Relaxed surfaces of WTa7PtNb7O40 (Cm)

Miller indices refer to the conventional cell with roughly a = 14.2 Å, b = 11.3 Å, c = 12.2 Å, beta = 90.0°. A slab's termination, or an adsorbate's site, needn't be the most stable one. Unless it was free, the lattice is the bulk crystal's, which may come from another functional.

A (001) slab (7 Nb, 40 O, 1 Pt, 7 Ta and 1 W atoms), relaxed in r2SCAN with the first 24 atoms held:
56
Lattice="9.1184 0 0 -2.0012 8.8961 0 0 0 28.4836" pbc="T T F"
Nb 3.693 0.58 11.818
Nb 7.362 5.166 11.818
O 2.501 5.294 12.039
O 8.062 0.845 12.121
O 3.58 2.544 12.61
O 5.421 4.845 12.61
O 1.858 0.409 12.7
O 7.126 6.993 12.7
Ta 3.731 4.31 12.985
Ta -1.837 8.764 13.108
O 4.474 0.106 13.606
O 7.995 4.508 13.606
O 8.978 0.112 14.932
O 3.402 4.573 14.864
Ta -0.895 4.326 15.42
Ta 2.7 8.819 15.42
O 6.383 0.451 15.898
O 8.078 2.57 15.898
O 0.794 4.927 15.886
O 2.485 7.04 15.886
O 3.453 0.925 16.343
O 6.973 5.324 16.343
Nb 2.659 5.167 16.488
Nb 8.269 0.679 16.666
O 1.883 2.064 7.605
O 5.517 6.606 7.605
Ta 1.512 2.401 9.252
Ta 5.107 6.894 9.252
O 1.677 4.26 9.481
O 3.329 6.325 9.481
O -0.318 1.95 9.585
O 5.145 8.779 9.585
O 2.683 1.363 10.365
Pt 1.711 5.926 10.434
O 6.377 5.979 10.365
Nb 7.212 1.525 10.575
O 5.389 1.191 11.128
O 7.138 3.377 11.128
O -0.075 5.523 11.227
O 1.712 7.757 11.227
O 2.551 3.41 17.378
O 4.35 5.659 17.378
O 0.819 1.201 17.494
O 6.126 7.834 17.494
Nb 2.661 1.602 17.874
Nb 6.138 5.949 17.874
O 7.244 1.5 18.178
O 1.679 5.952 18.23
O -1.201 6.362 18.828
O 0.647 8.672 18.828
O 4.207 1.934 18.959
O 6.154 4.367 18.959
W 0.495 6.899 19.188
Ta 6.037 2.465 19.26
O 0.808 6.649 20.84
O 6.441 2.142 20.901

A (010) slab (14 Nb, 80 O, 2 Pt, 14 Ta and 2 W atoms), relaxed in r2SCAN with the first 72 atoms held:
112
Lattice="12.2669 0 0 -0.0508 14.2402 0 0 0 29.2832" pbc="T T F"
Ta 7.945 0.249 11.793
Ta 1.9 3.351 11.793
O 3.714 3.655 11.793
Nb 5.473 4.602 11.793
O 0.995 4.96 11.793
O 7.061 5.792 11.793
Nb 11.605 6.074 11.793
O 9.868 6.976 11.793
Ta 8.043 7.36 11.793
W 1.887 10.474 11.793
O 3.653 10.734 11.793
Pt 5.335 11.827 11.793
O 0.977 11.999 11.793
O 6.954 12.911 11.793
Nb 11.401 13.129 11.793
O 9.775 14.075 11.793
O 4.618 5.917 13.149
O 10.804 11.821 13.146
O 6.113 3.579 13.229
O 10.842 4.741 13.15
O 0.001 7.15 13.217
O 1.424 9.553 13.23
O 6.089 10.7 13.213
O 4.552 13 13.158
O -0.037 14.186 13.201
O 7.566 1.233 13.267
O 1.439 2.395 13.297
O 7.631 8.343 13.274
Nb 0.67 1.026 14.57
O 11.296 2.159 14.611
O 8.555 3.458 14.612
Ta 10.367 3.756 14.612
Ta 4.212 6.869 14.642
O 2.385 7.296 14.627
O 5.181 8.439 14.624
Nb 6.744 9.666 14.553
Ta 4.187 13.989 14.641
O 2.41 0.176 14.656
O 5.206 1.319 14.66
Nb 6.77 2.546 14.73
Nb 0.645 8.146 14.714
O 11.271 9.279 14.673
O 8.529 10.578 14.671
Ta 10.342 10.876 14.671
O 7.656 1.223 16.01
O 7.541 8.354 16.016
O 1.414 9.515 15.986
O 0.026 0.03 16.066
O 1.45 2.433 16.054
O 6.115 3.579 16.07
O 10.83 4.701 16.137
O 4.577 5.88 16.125
O -0.012 7.066 16.082
O 6.088 10.699 16.054
O 10.816 11.861 16.133
O 4.593 13.037 16.134
Ta 8.068 0.24 17.49
W 1.912 3.354 17.49
O 3.678 3.614 17.49
Pt 5.361 4.707 17.49
O 1.002 4.879 17.49
O 6.979 5.79 17.49
Nb 11.427 6.009 17.49
O 9.8 6.955 17.49
Ta 7.92 7.369 17.49
Ta 1.875 10.471 17.49
O 3.689 10.775 17.49
Nb 5.448 11.723 17.49
O 0.969 12.08 17.49
O 7.036 12.912 17.49
Nb 11.58 13.194 17.49
O 9.843 14.096 17.49
O 6.496 2.537 7.381
O 4.955 13.551 7.509
O 10.643 4.817 7.669
O 11.732 2.044 8.405
O 2.272 0.275 8.506
Ta 10.458 3.628 8.896
Ta 4.189 14.087 8.952
Nb 6.761 2.577 9.052
O 8.585 3.24 9.068
Nb 0.694 0.941 9.194
O 5.098 1.401 9.469
O 5.848 4.01 10.094
O 11.972 13.802 10.083
O 7.601 1.104 10.24
O 4.584 12.78 10.257
O 1.394 2.099 10.445
O 12.212 6.928 10.419
O 7.579 8.349 10.417
O 1.455 9.618 10.386
O 10.995 4.374 10.47
O 1.369 9.219 18.839
O 10.969 11.494 18.813
O 7.604 1.229 18.866
O 1.481 2.498 18.898
O 12.186 14.048 18.864
O 4.61 5.66 19.026
O 7.576 8.224 19.043
O 11.997 6.681 19.2
O 5.823 11.13 19.189
O 5.073 8.521 19.815
Nb 0.669 8.061 20.089
Nb 6.735 9.697 20.231
O 8.559 10.361 20.215
Ta 4.215 6.967 20.331
Ta 10.432 10.748 20.387
O 2.247 7.395 20.777
O 11.707 9.164 20.878
O 10.618 11.937 21.614
O 4.98 6.431 21.774
O 6.471 9.658 21.902

A (110) slab (14 Nb, 80 O, 2 Pt, 14 Ta and 2 W atoms), relaxed in r2SCAN with the first 66 atoms held:
112
Lattice="9.1184 0 0 0.0342 12.2669 0 0 0 34.3045" pbc="T T F"
Ta 1.385 7.916 11.746
Ta 6.011 10.351 11.736
O 7.87 1.417 11.913
O 3.391 4.568 11.881
O 7.001 6.094 12.705
O 2.514 12.248 12.656
O 1.536 7.536 13.512
O 6.156 10.824 13.493
Ta 8.065 1.878 13.684
Ta 3.544 4.202 13.657
O 3.215 2.376 13.936
O 7.832 3.693 13.874
O 5.221 4.604 14.228
O 0.63 1.412 14.261
Nb 2.493 0.638 14.399
Nb 7.097 5.454 14.466
O 6.806 0.976 14.689
O 2.332 5.175 14.653
O 8.796 6.089 14.947
O 4.238 12.256 14.945
O 1.663 11.266 15.139
O 6.173 7.044 15.209
Nb 5.965 11.588 15.385
Nb 1.423 6.74 15.474
O 3.258 7.622 15.647
O 7.851 10.82 15.612
O 5.256 9.853 15.948
O 0.642 8.528 15.951
Ta 0.414 10.341 16.138
Ta 4.951 8.029 16.188
O 6.915 4.599 16.346
O 2.323 1.418 16.437
O 1.451 6.085 17.166
O 6.017 12.251 17.169
O 0.63 10.803 17.919
O 5.107 7.617 17.958
W 2.502 1.88 18.134
Ta 7.104 4.192 18.106
O 2.304 3.646 18.296
O 6.755 2.366 18.361
O 8.804 4.553 18.646
O 4.118 1.413 18.68
Nb 6.141 0.627 18.959
Pt 1.456 5.331 18.979
O 1.309 0.973 19.087
O 5.869 5.165 19.073
O 3.225 6.08 19.383
O 7.872 12.233 19.353
O 5.26 11.256 19.635
O 0.614 6.952 19.656
Nb 4.871 6.731 19.784
Nb 0.455 11.4 19.793
O 2.321 10.798 20.032
O 6.812 7.522 20.106
O 4.238 8.518 20.446
O 8.831 9.776 20.383
Ta 8.502 7.896 20.642
Ta 4.009 10.331 20.632
O 5.869 1.398 20.809
O 1.39 4.548 20.777
O 5 6.074 21.601
O 0.512 12.228 21.552
O 8.653 7.517 22.408
O 4.155 10.805 22.389
Ta 6.064 1.858 22.58
Ta 1.543 4.183 22.553
O 8.967 4.506 7.32
O 4.324 1.577 7.408
Ta 0.026 4.254 9.019
W 4.565 1.842 9.066
O 8.755 2.338 9.415
O 4.344 3.577 9.375
O 6.279 1.263 9.458
O 1.742 4.635 9.51
O 3.342 0.758 9.94
Pt 3.503 5.406 9.914
O 7.909 5.417 9.919
Nb 8.116 0.772 10.187
O 0.736 12.167 10.255
O 5.291 6.17 10.388
O 2.555 7.001 10.674
O 7.225 11.325 10.712
Nb 6.922 6.69 10.96
Nb 2.476 11.525 10.981
O 4.301 10.783 11.068
O 8.791 7.629 11.159
O 1.786 9.813 11.345
O 6.313 8.584 11.357
O 5.734 3.651 22.94
O 1.136 2.401 22.955
O 7.755 1.452 23.158
O 3.226 4.544 23.182
Nb 0.515 0.574 23.295
Nb 5.081 5.468 23.328
O 0.362 5.187 23.507
O 4.865 0.909 23.561
O 2.166 0.039 23.848
O 6.743 5.999 23.875
O 8.773 11.491 24.323
O 4.182 6.782 24.388
Nb 8.538 6.699 24.532
Nb 3.995 11.601 24.531
O 1.246 7.496 24.802
O 5.833 10.842 24.791
O 7.797 8.501 24.932
O 3.254 9.796 24.897
Ta 2.973 7.976 25.271
Ta 7.558 10.337 25.25
O 3.811 0.055 26.084
O 8.427 5.935 26.071
O 3.122 7.752 27.01
O 7.734 10.609 26.98

A (101) slab (21 Nb, 120 O, 3 Pt, 21 Ta and 3 W atoms), relaxed in r2SCAN with the first 72 atoms held:
168
Lattice="11.3927 0 0 0 18.8284 0 0 0 29.9236" pbc="T T F"
O 0 4.991 11.945
O 5.696 4.925 11.992
O 2.819 16.408 12.089
O 8.574 16.408 12.089
O 5.696 13.613 12.424
O 0 13.665 12.486
O 1.408 2.674 12.609
O 9.985 2.674 12.609
O 4.273 2.618 12.674
O 7.12 2.618 12.674
O 2.83 10.434 12.796
O 8.563 10.434 12.796
O 0 7.698 13.142
O 5.696 7.691 13.196
O 2.817 0.356 13.313
O 8.575 0.356 13.313
Ta 2.819 17.368 13.655
Ta 8.574 17.368 13.655
Nb 2.776 2.286 13.812
Nb 8.617 2.286 13.812
Ta 5.696 13.034 14.168
Ta 0 13.122 14.254
O 4.223 12.042 14.525
O 7.17 12.042 14.525
O 2.863 4.067 14.572
O 8.53 4.067 14.572
O 1.48 12.109 14.586
O 9.912 12.109 14.586
O 4.343 16.956 14.623
O 7.049 16.956 14.623
O 1.357 16.934 14.658
O 10.036 16.934 14.658
Nb 2.76 10.529 14.781
Nb 8.633 10.529 14.781
O 1.42 9.318 14.962
O 4.26 9.318 14.96
O 7.132 9.318 14.96
O 9.973 9.318 14.962
Pt 0 7.972 15.129
Nb 5.696 8.125 15.146
O 4.26 1.732 15.322
O 7.133 1.732 15.322
O 1.504 1.753 15.29
O 9.889 1.753 15.29
O 1.365 6.573 15.304
O 10.028 6.573 15.304
O 5.696 14.578 15.319
O 4.34 6.571 15.36
O 7.052 6.571 15.36
O 0 14.607 15.384
Ta 2.848 5.586 15.675
Ta 8.545 5.586 15.675
Nb 5.696 16.357 15.93
Nb 0 16.425 16.108
Ta 0 1.332 16.263
W 5.696 1.337 16.275
O 0 18.352 16.631
O 5.696 18.417 16.584
O 2.878 11.007 16.728
O 8.515 11.007 16.728
O 0 8.212 17.062
O 5.696 8.264 17.125
O 4.288 16.1 17.248
O 7.104 16.1 17.248
O 1.424 16.045 17.312
O 9.969 16.045 17.312
O 2.866 5.032 17.435
O 8.527 5.032 17.435
O 0 2.289 17.835
O 5.696 2.296 17.781
O 2.879 13.782 17.951
O 8.514 13.782 17.951
O 2.914 3.028 7.54
O 8.479 3.028 7.54
O 5.696 0.16 7.837
O 3.873 8.208 7.85
O 7.52 8.208 7.85
O 0 0.061 7.873
O 2.65 5.823 8.585
O 8.742 5.823 8.585
Ta 2.853 3.957 8.986
Ta 8.54 3.957 8.986
Nb 3.042 7.595 9.2
Nb 8.351 7.595 9.2
Ta 5.696 18.415 9.449
Ta 0 18.312 9.487
O 1.535 17.211 9.707
O 9.858 17.211 9.707
O 4.179 17.259 9.657
O 7.214 17.259 9.657
O 1.336 3.392 9.974
O 10.057 3.392 9.974
O 2.626 9.45 9.954
O 8.766 9.45 9.954
O 4.357 3.528 10.051
O 7.036 3.528 10.051
O 1.423 14.597 10.062
O 9.97 14.597 10.062
Nb 2.926 15.951 10.248
Nb 8.467 15.951 10.248
O 4.24 14.633 10.314
O 7.153 14.633 10.314
Pt 5.696 13.302 10.53
O 1.39 7.148 10.628
O 4.263 7.14 10.594
O 7.13 7.14 10.594
O 10.003 7.148 10.628
O 4.315 11.901 10.613
O 7.078 11.901 10.613
O 1.309 11.982 10.616
O 10.084 11.982 10.616
Nb 0 13.514 10.617
O 0 0.982 10.721
O 5.696 1.064 10.668
Ta 2.789 10.941 10.999
Ta 8.604 10.941 10.999
Nb 0 2.825 11.194
Nb 5.696 2.901 11.32
W 0 6.725 11.623
Ta 5.696 6.681 11.659
Ta 2.991 12.005 18.269
Ta 8.402 12.005 18.269
Nb 2.944 15.773 18.551
Nb 8.449 15.773 18.551
Ta 0 7.74 18.857
Ta 5.696 7.706 18.933
O 1.47 6.736 19.203
O 9.923 6.736 19.203
Nb 2.906 5.167 19.309
Nb 8.487 5.167 19.309
O 1.406 11.479 19.254
O 9.987 11.479 19.254
O 4.383 11.587 19.274
O 7.009 11.587 19.274
O 2.697 17.515 19.302
O 8.696 17.515 19.302
O 4.166 6.702 19.401
O 7.227 6.702 19.401
Nb 0 2.711 19.689
O 4.223 3.982 19.686
O 7.169 3.982 19.686
O 4.3 1.268 19.821
O 7.092 1.268 19.821
Pt 5.696 2.617 19.757
O 1.399 4.126 19.863
O 9.994 4.126 19.863
O 5.696 9.184 19.9
O 1.422 14.928 19.94
O 9.97 14.928 19.94
O 4.148 15.222 19.918
O 7.245 15.222 19.918
O 1.318 1.476 20.237
O 10.074 1.476 20.237
O 0 9.194 20.189
Nb 0 11.09 20.3
Ta 2.844 0.284 20.387
Ta 8.549 0.284 20.387
W 0 14.519 20.912
Nb 5.696 11.028 21.031
Ta 5.696 14.772 20.957
O 0 12.633 21.415
O 5.696 12.974 21.423
O 4.272 10.5 21.949
O 7.121 10.5 21.949
O 3.006 18.699 22.049
O 8.386 18.699 22.049
O 0 15.494 22.299
O 5.696 15.722 22.401
